Relaxed structures from a DFT study of these cases:
- atomic O on the Si-terminated MnP-type RhSi(011) surface; axes b < a < c, 1.3 O atoms/nm²
- subsurface interstitial O under the Si-terminated MnP-type RhSi(011) surface; axes b < a < c, 1.3 O atoms/nm²
- inward diffusion of O at the Si-terminated MnP-type RhSi(011) surface; axes b < a < c, 1.3 O atoms/nm²
- outward diffusion of O at the Si-terminated MnP-type RhSi(011) surface; axes b < a < c, 1.3 O atoms/nm²
- the transition state for diffusion of O into the Si-terminated MnP-type RhSi(011) surface; axes b < a < c, 1.3 O atoms/nm²

They can include metastable forms, forms that only their symmetry keeps from distorting, and reference structures, such as a clean host or a free molecule. Many lattices were held, and may come from another functional. Learned potentials proposed many of the starting structures, and made any amorphous part.

A slab (1 O, 32 Rh and 32 Si atoms), relaxed in rev-vdW-DF2 with the first 20 atoms held:
65
Lattice="9.0261 0 0 -2.1576 8.7645 0 0 0 23.6" pbc="T T F"
Si 0.008 1.305 5.5
Si 6.682 4.062 5.5
Si 3.442 5.688 5.5
Si 1.09 8.444 5.5
Rh -0.078 3.615 6.226
Rh 4.418 3.594 6.226
Rh -1.174 7.976 6.226
Rh 3.356 7.998 6.226
Rh 2.271 1.739 6.491
Rh 6.801 1.761 6.491
Rh 1.209 6.143 6.491
Rh 5.705 6.121 6.491
Si 4.537 1.292 7.217
Si 2.185 4.05 7.217
Si -1.054 5.675 7.217
Si 5.619 8.432 7.217
Si 1.077 0.468 8.293
Si 7.751 3.225 8.293
Si 4.511 4.85 8.293
Si 2.159 7.607 8.293
Rh 1.022 2.772 9.049
Rh -0.095 7.12 9.04
Rh 4.447 7.16 9.04
Rh 5.499 2.735 9.078
Rh 3.351 0.879 9.291
Rh 7.901 0.929 9.273
Rh 6.785 5.248 9.255
Rh 2.301 5.313 9.259
Si 5.637 0.445 10.002
Si 3.261 3.208 10.014
Si 0.044 4.835 9.984
Si 6.694 7.556 9.979
Si -0.206 2.405 11.1
Si 5.579 4.023 11.138
Si 3.251 6.745 11.135
Si 0.002 8.409 11.095
Rh 6.558 1.908 11.824
Rh 2.054 1.959 11.815
Rh 0.961 6.295 11.776
Rh 5.551 6.349 11.752
Rh 4.404 0.052 12.01
Rh 8.958 0.115 11.976
Rh 7.835 4.447 12
Rh 3.349 4.479 12.001
Si -1.284 6.756 12.742
Si 4.577 8.345 12.723
Si 4.313 2.391 12.785
Si 1.102 4.056 12.811
Si 0.9 1.428 13.911
Si 6.737 3.155 13.94
Si 1.165 7.444 13.941
Rh 3.24 1.047 14.506
Rh 7.658 0.955 14.518
Rh 6.608 5.46 14.457
Rh 3.393 7.863 14.636
Rh -0.048 3.519 14.796
Rh 2.062 5.337 14.807
Rh -1.107 7.944 14.761
Rh 4.513 3.5 14.914
Si 5.469 1.368 15.29
Si 2.219 3.021 15.333
Si -0.216 5.831 15.35
Si 4.299 5.773 15.514
Si 5.746 7.627 15.572
O 5.105 6.63 16.803

A slab (1 O, 32 Rh and 32 Si atoms), relaxed in rev-vdW-DF2 with the first 20 atoms held:
65
Lattice="9.0261 0 0 -2.1576 8.7645 0 0 0 23.6" pbc="T T F"
Si 0.008 1.305 5.5
Si 6.682 4.062 5.5
Si 3.442 5.688 5.5
Si 1.09 8.444 5.5
Rh -0.078 3.615 6.226
Rh 4.418 3.594 6.226
Rh -1.174 7.976 6.226
Rh 3.356 7.998 6.226
Rh 2.271 1.739 6.491
Rh 6.801 1.761 6.491
Rh 1.209 6.143 6.491
Rh 5.705 6.121 6.491
Si 4.537 1.292 7.217
Si 2.185 4.05 7.217
Si -1.054 5.675 7.217
Si 5.619 8.432 7.217
Si 1.077 0.468 8.293
Si 7.751 3.225 8.293
Si 4.511 4.85 8.293
Si 2.159 7.607 8.293
Rh 5.502 2.733 9.055
Rh 1.022 2.768 9.054
Rh -0.091 7.117 9.058
Rh 4.454 7.149 9.057
Rh 3.347 0.877 9.279
Rh 7.895 0.924 9.275
Rh 2.305 5.302 9.282
Rh 6.781 5.264 9.278
Si 5.631 0.444 9.99
Si 3.269 3.188 10.005
Si 0.039 4.828 9.993
Si 6.703 7.584 10.015
Si -0.195 2.377 11.097
Si 5.583 4.015 11.098
Si 3.227 6.757 11.102
Si -0.017 8.397 11.105
Rh 2.067 1.941 11.831
Rh 6.561 1.913 11.811
Rh 0.956 6.295 11.821
Rh 5.499 6.328 11.817
Rh 4.399 0.054 12.008
Rh 7.841 4.437 12.012
Rh 3.359 4.461 12.036
Rh 8.948 0.092 12.077
Si 4.323 2.34 12.791
Si 1.082 3.991 12.786
Si -1.271 6.734 12.783
Si 4.522 8.393 12.761
Si 6.744 3.127 13.922
Si 0.929 1.415 13.973
Si 4.349 5.812 13.96
Si 1.169 7.523 13.96
Rh 6.69 5.443 14.541
Rh 7.668 0.991 14.564
Rh 3.268 1.07 14.588
Rh 2.079 5.326 14.558
Rh 3.397 7.919 14.725
Rh -0.034 3.508 14.798
Rh 4.516 3.556 14.772
Rh -1.098 7.924 14.808
Si 2.247 3.074 15.342
Si -0.117 5.831 15.336
Si 5.645 7.445 15.35
Si 5.431 1.455 15.581
O 6.706 1.513 16.568

A slab (1 O, 32 Rh and 32 Si atoms), relaxed in rev-vdW-DF2 with the first 20 atoms held:
65
Lattice="9.0261 0 0 -2.1576 8.7645 0 0 0 23.6" pbc="T T F"
Si 0.008 1.305 5.5
Si 6.682 4.062 5.5
Si 3.442 5.688 5.5
Si 1.09 8.444 5.5
Rh -0.078 3.615 6.226
Rh 4.418 3.594 6.226
Rh -1.174 7.976 6.226
Rh 3.356 7.998 6.226
Rh 2.271 1.739 6.491
Rh 6.801 1.761 6.491
Rh 1.209 6.143 6.491
Rh 5.705 6.121 6.491
Si 4.537 1.292 7.217
Si 2.185 4.05 7.217
Si -1.054 5.675 7.217
Si 5.619 8.432 7.217
Si 1.077 0.468 8.293
Si 7.751 3.225 8.293
Si 4.511 4.85 8.293
Si 2.159 7.607 8.293
Rh 5.509 2.721 9.071
Rh 0.996 2.778 9.052
Rh -0.081 7.109 9.066
Rh 4.458 7.15 9.053
Rh 3.348 0.879 9.296
Rh 7.903 0.915 9.275
Rh 2.3 5.305 9.276
Rh 6.777 5.257 9.28
Si 5.642 0.44 9.955
Si 3.278 3.179 9.997
Si 0.032 4.844 10.028
Si 6.72 7.573 10.018
Si -0.232 2.396 11.092
Si 5.586 3.975 11.125
Si 3.249 6.74 11.082
Si 0.043 8.396 11.116
Rh 6.634 1.85 11.784
Rh 2.004 1.994 11.769
Rh 5.525 6.285 11.837
Rh 0.965 6.293 11.87
Rh 3.317 4.485 11.983
Rh 2.347 8.703 12.038
Rh 0 0.05 12.061
Rh 7.82 4.432 12.065
Si -1.237 6.742 12.842
Si 4.644 8.288 12.809
Si 1.047 4.025 12.854
O 4.971 1.73 13.118
Si 3.591 2.669 13.416
Si 1.04 1.472 14.012
Si 4.432 5.715 13.978
Si 6.922 3.199 14.139
Si 1.228 7.596 14.055
Rh 7.759 0.951 14.538
Rh 2.157 5.337 14.594
Rh 6.76 5.473 14.666
Rh 3.484 7.855 14.803
Si 5.431 1.429 14.939
Rh 0.08 3.544 14.946
Rh -1.042 7.968 14.869
Rh 3.102 1.14 15.226
Rh 4.559 3.655 15.264
Si -0.034 5.88 15.405
Si 5.719 7.478 15.417
Si 2.26 3.243 15.811

A slab (1 O, 32 Rh and 32 Si atoms), relaxed in rev-vdW-DF2 with the first 20 atoms held:
65
Lattice="9.0261 0 0 -2.1576 8.7645 0 0 0 23.6" pbc="T T F"
Si 0.008 1.305 5.5
Si 6.682 4.062 5.5
Si 3.442 5.688 5.5
Si 1.09 8.444 5.5
Rh -0.078 3.615 6.226
Rh 4.418 3.594 6.226
Rh -1.174 7.976 6.226
Rh 3.356 7.998 6.226
Rh 2.271 1.739 6.491
Rh 6.801 1.761 6.491
Rh 1.209 6.143 6.491
Rh 5.705 6.121 6.491
Si 4.537 1.292 7.217
Si 2.185 4.05 7.217
Si -1.054 5.675 7.217
Si 5.619 8.432 7.217
Si 1.077 0.468 8.293
Si 7.751 3.225 8.293
Si 4.511 4.85 8.293
Si 2.159 7.607 8.293
Rh -0.089 7.103 9.035
Rh 5.493 2.733 9.062
Rh 1.025 2.772 9.052
Rh 4.462 7.152 9.063
Rh 3.337 0.878 9.277
Rh 7.911 0.925 9.29
Rh 2.3 5.306 9.264
Rh 6.773 5.265 9.297
Si 5.641 0.44 9.977
Si 3.249 3.19 10.044
Si 0.038 4.823 10.023
Si 6.712 7.563 10.01
Si -0.166 2.372 11.098
Si 5.584 4.069 11.106
Si 3.242 6.717 11.067
Si 0.011 8.361 11.092
Rh 6.463 1.996 11.683
Rh 1.005 6.261 11.831
Rh 2.072 1.933 11.915
Rh 5.498 6.334 11.927
Rh 4.38 0.068 11.979
Rh -2.095 8.74 12.04
Rh 3.388 4.447 12.078
Rh 7.888 4.397 12.077
Si 4.353 2.356 12.849
Si -1.191 6.686 12.849
Si 1.125 3.982 12.864
Si 4.182 8.052 13.013
O 7.347 0.617 13.067
Si 6.879 3.065 14.039
Si 1.341 7.45 13.99
Si 1.006 1.348 14.093
Si 4.476 5.727 14.129
Rh 3.405 0.982 14.618
Rh 6.81 5.39 14.638
Rh 2.206 5.245 14.686
Rh 0.073 3.453 14.916
Rh 4.634 3.46 14.911
Rh -0.961 7.878 14.866
Rh 7.791 0.929 15.151
Rh 3.502 7.787 15.17
Si 2.358 2.997 15.396
Si 0.018 5.785 15.387
Si 5.556 1.387 15.59
Si 5.836 7.369 15.582

A slab (1 O, 32 Rh and 32 Si atoms), relaxed in rev-vdW-DF2 with the first 20 atoms held:
65
Lattice="9.0261 0 0 -2.1576 8.7645 0 0 0 23.6" pbc="T T F"
Si 0.008 1.305 5.5
Si 6.682 4.062 5.5
Si 3.442 5.688 5.5
Si 1.09 8.444 5.5
Rh -0.078 3.615 6.226
Rh 4.418 3.594 6.226
Rh -1.174 7.976 6.226
Rh 3.356 7.998 6.226
Rh 2.271 1.739 6.491
Rh 6.801 1.761 6.491
Rh 1.209 6.143 6.491
Rh 5.705 6.121 6.491
Si 4.537 1.292 7.217
Si 2.185 4.05 7.217
Si -1.054 5.675 7.217
Si 5.619 8.432 7.217
Si 1.077 0.468 8.293
Si 7.751 3.225 8.293
Si 4.511 4.85 8.293
Si 2.159 7.607 8.293
Rh 1.022 2.778 9.036
Rh 5.481 2.75 9.002
Rh -0.086 7.122 9.093
Rh 4.453 7.147 9.087
Rh 7.897 0.923 9.219
Rh 3.343 0.881 9.286
Rh 2.314 5.311 9.275
Rh 6.777 5.28 9.271
Si 5.618 0.422 9.968
Si 3.267 3.177 10.023
Si 0.051 4.835 9.994
Si 6.696 7.603 10.063
Si -0.161 2.32 11.081
Si 5.586 4.037 11.057
Si 0.024 8.386 11.148
Si 3.251 6.784 11.159
Rh 6.615 1.847 11.541
Rh 2.08 1.934 11.855
Rh 7.861 4.409 11.94
Rh 0.982 6.283 11.865
Rh 5.513 6.306 11.899
Rh 3.359 4.454 12.025
Rh 4.434 0.074 12.06
Rh 8.983 0.055 12.164
Si 1.062 3.958 12.774
Si -1.262 6.664 12.837
Si 4.552 8.451 12.88
Si 4.069 2.511 13.218
O 5.777 2.613 13.231
Si 0.923 1.411 14.033
Si 4.376 5.686 14.05
Si 1.22 7.545 13.974
Rh 2.084 5.292 14.518
Si 6.653 3.107 14.631
Rh 6.698 5.42 14.743
Rh 7.717 0.907 14.835
Rh 3.238 1.041 14.83
Rh -0.057 3.502 14.819
Rh -1.058 7.9 14.838
Rh 3.414 7.881 14.869
Rh 4.368 3.597 15.417
Si -0.065 5.833 15.357
Si 5.677 7.406 15.394
Si 2.126 3.063 15.524
Si 5.409 1.324 15.684

A slab (1 O, 32 Rh and 32 Si atoms), relaxed in rev-vdW-DF2 with the first 20 atoms held:
65
Lattice="9.0261 0 0 -2.1576 8.7645 0 0 0 23.6" pbc="T T F"
Si 0.008 1.305 5.5
Si 6.682 4.062 5.5
Si 3.442 5.688 5.5
Si 1.09 8.444 5.5
Rh -0.078 3.615 6.226
Rh 4.418 3.594 6.226
Rh -1.174 7.976 6.226
Rh 3.356 7.998 6.226
Rh 2.271 1.739 6.491
Rh 6.801 1.761 6.491
Rh 1.209 6.143 6.491
Rh 5.705 6.121 6.491
Si 4.537 1.292 7.217
Si 2.185 4.05 7.217
Si -1.054 5.675 7.217
Si 5.619 8.432 7.217
Si 1.077 0.468 8.293
Si 7.751 3.225 8.293
Si 4.511 4.85 8.293
Si 2.159 7.607 8.293
Rh -0.128 7.113 8.924
Rh 3.33 0.888 9.123
Rh 5.504 2.725 9.09
Rh 1.036 2.779 9.08
Rh 4.432 7.148 9.054
Rh 7.925 0.907 9.311
Rh 6.794 5.232 9.29
Rh 2.272 5.342 9.278
Si 6.654 7.537 10.038
Si 5.668 0.431 10.117
Si 3.292 3.254 10.05
Si 0.056 4.826 10.103
Si -0.065 7.774 11.128
O 3.091 0.339 11.152
Si -0.087 2.293 11.17
Si 5.727 3.859 11.177
Si 3.392 6.578 11.172
Rh 5.648 6.171 11.923
Rh 6.717 1.779 11.979
Rh 2.068 1.925 12.073
Rh 1.203 6.07 12.098
Rh -2.045 8.681 12.133
Rh -1.059 4.327 12.16
Rh 3.545 4.264 12.2
Rh 2.583 8.562 12.38
Si 4.798 8.199 12.95
Si 4.541 2.244 13.008
Si 1.161 3.845 13.035
Si -1.153 6.571 13.032
Si 7.036 2.963 14.13
Si 4.604 5.602 14.097
Si 1.14 1.263 14.173
Si 1.39 7.346 14.185
Rh 7.929 0.752 14.749
Rh 3.493 0.91 14.772
Rh 2.324 5.151 14.769
Rh 6.942 5.251 14.828
Rh 3.631 7.725 14.949
Rh -0.849 7.769 15.018
Rh 0.196 3.335 15.12
Rh 4.762 3.382 15.06
Si 5.742 1.276 15.494
Si 2.49 2.916 15.541
Si 5.891 7.261 15.526
Si 0.141 5.668 15.57

A slab (1 O, 32 Rh and 32 Si atoms), relaxed in rev-vdW-DF2 with the first 20 atoms held:
65
Lattice="9.0261 0 0 -2.1576 8.7645 0 0 0 23.6" pbc="T T F"
Si 0.008 1.305 5.5
Si 6.682 4.062 5.5
Si 3.442 5.688 5.5
Si 1.09 8.444 5.5
Rh -0.078 3.615 6.226
Rh 4.418 3.594 6.226
Rh -1.174 7.976 6.226
Rh 3.356 7.998 6.226
Rh 2.271 1.739 6.491
Rh 6.801 1.761 6.491
Rh 1.209 6.143 6.491
Rh 5.705 6.121 6.491
Si 4.537 1.292 7.217
Si 2.185 4.05 7.217
Si -1.054 5.675 7.217
Si 5.619 8.432 7.217
Si 1.077 0.468 8.293
Si 7.751 3.225 8.293
Si 4.511 4.85 8.293
Si 2.159 7.607 8.293
Rh 5.507 2.755 9.045
Rh 4.416 7.154 9.043
Rh 1.013 2.761 9.069
Rh -0.089 7.119 9.079
Rh 2.281 5.285 9.236
Rh 3.357 0.892 9.271
Rh 7.905 0.896 9.295
Rh 6.768 5.288 9.264
Si 5.637 0.473 9.976
Si 3.28 3.21 10.044
Si 0.024 4.815 10.035
Si 6.692 7.573 10.08
Si 3.316 6.527 11.046
Si 5.691 3.997 11.109
Si 0.055 8.362 11.113
Si -0.113 2.324 11.152
Rh 6.602 1.897 11.786
Rh 1.057 6.254 11.842
Rh 2.155 1.909 11.857
Rh 4.382 0.092 11.993
Rh 5.735 6.19 11.981
Rh -1.053 4.362 12.122
Rh 3.511 4.381 12.138
Rh 0.053 0.041 12.171
O 3.985 7.537 12.251
Si 1.218 3.949 12.848
Si 4.423 2.291 12.916
Si -1.104 6.673 12.899
Si 4.722 8.762 13.159
Si 7.02 2.98 14.037
Si 1.464 7.447 14.046
Si 1.176 1.329 14.068
Si 4.602 5.683 14.154
Rh 2.338 5.259 14.664
Rh 6.935 5.325 14.698
Rh 3.514 0.949 14.753
Rh 0.209 3.447 14.914
Rh 4.76 3.427 14.945
Rh -0.83 7.829 14.911
Rh 7.995 0.885 14.985
Rh 3.676 7.84 15.09
Si 2.476 2.996 15.4
Si 0.151 5.76 15.415
Si 5.942 7.323 15.501
Si 5.736 1.381 15.577

A slab (1 O, 32 Rh and 32 Si atoms), relaxed in rev-vdW-DF2 with the first 20 atoms held:
65
Lattice="9.0261 0 0 -2.1576 8.7645 0 0 0 23.6" pbc="T T F"
Si 0.008 1.305 5.5
Si 6.682 4.062 5.5
Si 3.442 5.688 5.5
Si 1.09 8.444 5.5
Rh -0.078 3.615 6.226
Rh 4.418 3.594 6.226
Rh -1.174 7.976 6.226
Rh 3.356 7.998 6.226
Rh 2.271 1.739 6.491
Rh 6.801 1.761 6.491
Rh 1.209 6.143 6.491
Rh 5.705 6.121 6.491
Si 4.537 1.292 7.217
Si 2.185 4.05 7.217
Si -1.054 5.675 7.217
Si 5.619 8.432 7.217
Si 1.077 0.468 8.293
Si 7.751 3.225 8.293
Si 4.511 4.85 8.293
Si 2.159 7.607 8.293
Rh 4.437 7.158 9.047
Rh 5.503 2.735 9.052
Rh 1.027 2.766 9.058
Rh -0.085 7.115 9.093
Rh 3.347 0.879 9.284
Rh 7.889 0.931 9.271
Rh 2.313 5.299 9.266
Rh 6.79 5.262 9.301
Si 5.628 0.457 10.023
Si 3.276 3.191 10.027
Si 0.061 4.817 9.952
Si 6.7 7.577 10.014
Si -0.178 2.375 11.093
Si 5.616 3.995 11.11
Si 3.255 6.77 11.104
Si 0.01 8.382 11.115
Rh 6.567 1.917 11.848
Rh 5.44 6.357 11.792
Rh 2.081 1.902 11.867
Rh 1.132 6.197 11.855
Rh 8.873 0.146 12.007
Rh 7.904 4.35 12.046
Rh 4.411 0.048 12.064
Rh 3.43 4.415 12.077
O -0.834 6.343 12.364
Si 4.369 2.346 12.846
Si 1.2 3.914 12.853
Si 4.502 8.412 12.893
Si 7.137 7.057 13.393
Si 1.009 1.292 14.029
Si 6.861 3.087 14.043
Si 4.515 5.79 14.03
Si 1.292 7.477 14.079
Rh 2.191 5.288 14.603
Rh 7.792 0.878 14.707
Rh 3.358 1.009 14.669
Rh 0.054 3.478 14.839
Rh 4.59 3.519 14.882
Rh 3.516 7.849 14.945
Rh 6.744 5.395 15.013
Rh -0.945 7.902 15.248
Si 5.574 1.419 15.415
Si 2.321 3.021 15.373
Si 0.04 5.766 15.46
Si 5.725 7.432 15.73

A slab (1 O, 32 Rh and 32 Si atoms), relaxed in rev-vdW-DF2 with the first 20 atoms held:
65
Lattice="9.0261 0 0 -2.1576 8.7645 0 0 0 23.6" pbc="T T F"
Si 0.008 1.305 5.5
Si 6.682 4.062 5.5
Si 3.442 5.688 5.5
Si 1.09 8.444 5.5
Rh -0.078 3.615 6.226
Rh 4.418 3.594 6.226
Rh -1.174 7.976 6.226
Rh 3.356 7.998 6.226
Rh 2.271 1.739 6.491
Rh 6.801 1.761 6.491
Rh 1.209 6.143 6.491
Rh 5.705 6.121 6.491
Si 4.537 1.292 7.217
Si 2.185 4.05 7.217
Si -1.054 5.675 7.217
Si 5.619 8.432 7.217
Si 1.077 0.468 8.293
Si 7.751 3.225 8.293
Si 4.511 4.85 8.293
Si 2.159 7.607 8.293
Rh 5.49 2.738 9.046
Rh 1.021 2.778 9.022
Rh -0.085 7.124 9.079
Rh 4.454 7.145 9.08
Rh 7.904 0.917 9.226
Rh 3.346 0.881 9.307
Rh 2.31 5.311 9.279
Rh 6.779 5.27 9.276
Si 5.622 0.416 9.989
Si 3.252 3.194 10.006
Si 0.058 4.841 9.981
Si 6.697 7.586 10.043
Si -0.136 2.372 11.067
Si 5.595 4.007 11.11
Si 3.26 6.746 11.142
Si 0.019 8.381 11.135
Rh 6.641 1.868 11.635
Rh 2.067 1.941 11.893
Rh 0.995 6.282 11.888
Rh 5.511 6.304 11.908
Rh 3.368 4.442 12.05
Rh 7.858 4.464 11.984
Rh 4.428 0.051 12.096
Rh 8.985 0.076 12.09
Si 4.319 2.328 12.778
Si 1.086 3.981 12.845
Si -1.241 6.745 12.841
Si 4.571 8.431 12.811
Si 7.143 3.051 13.732
Si 0.987 1.444 14.043
Si 4.354 5.68 14.045
Si 1.196 7.57 14.015
O 5.452 2.817 14.059
Rh 2.081 5.361 14.562
Rh 6.765 5.41 14.579
Rh 7.764 0.933 14.693
Rh 3.274 1.105 14.737
Rh 3.442 7.934 14.794
Rh -1.059 7.942 14.877
Rh 0.028 3.544 14.961
Si 5.69 7.397 15.322
Si -0.084 5.874 15.434
Si 5.528 1.491 15.461
Rh 4.332 3.718 15.542
Si 2.194 3.074 15.613

A slab (1 O, 32 Rh and 32 Si atoms), relaxed in rev-vdW-DF2 with the first 20 atoms held:
65
Lattice="9.0261 0 0 -2.1576 8.7645 0 0 0 23.6" pbc="T T F"
Si 0.008 1.305 5.5
Si 6.682 4.062 5.5
Si 3.442 5.688 5.5
Si 1.09 8.444 5.5
Rh -0.078 3.615 6.226
Rh 4.418 3.594 6.226
Rh -1.174 7.976 6.226
Rh 3.356 7.998 6.226
Rh 2.271 1.739 6.491
Rh 6.801 1.761 6.491
Rh 1.209 6.143 6.491
Rh 5.705 6.121 6.491
Si 4.537 1.292 7.217
Si 2.185 4.05 7.217
Si -1.054 5.675 7.217
Si 5.619 8.432 7.217
Si 1.077 0.468 8.293
Si 7.751 3.225 8.293
Si 4.511 4.85 8.293
Si 2.159 7.607 8.293
Rh 5.498 2.736 9.048
Rh 1.023 2.767 9.062
Rh -0.087 7.114 9.062
Rh 4.454 7.147 9.058
Rh 3.344 0.88 9.278
Rh 7.895 0.923 9.273
Rh 2.309 5.298 9.295
Rh 6.78 5.264 9.276
Si 5.632 0.442 9.982
Si 3.271 3.196 10.026
Si 0.04 4.828 9.992
Si 6.7 7.577 10.002
Si -0.204 2.382 11.098
Si 5.588 4.025 11.092
Si 3.231 6.755 11.105
Si -0.012 8.398 11.101
Rh 2.058 1.946 11.828
Rh 6.547 1.917 11.785
Rh 0.962 6.29 11.826
Rh 5.49 6.336 11.825
Rh 4.407 0.05 11.993
Rh 8.941 0.087 12.031
Rh 7.835 4.445 12.008
Rh 3.392 4.443 12.11
Si 4.349 2.333 12.783
Si 1.075 3.99 12.782
Si -1.273 6.751 12.785
Si 4.508 8.399 12.796
Si 6.754 3.136 13.918
Si 0.895 1.445 13.976
Si 4.333 5.872 13.966
Si 1.169 7.551 13.954
Rh 3.248 1.101 14.488
Rh 2.049 5.355 14.528
Rh 6.678 5.473 14.536
Rh 7.651 0.975 14.555
Rh -0.056 3.542 14.798
Rh 4.475 3.639 14.774
Rh 3.374 7.941 14.822
Rh -1.095 7.957 14.801
Si -0.121 5.859 15.34
Si 2.214 3.082 15.366
Si 5.659 7.498 15.351
Si 5.453 1.44 15.549
O 5.288 2.686 16.561
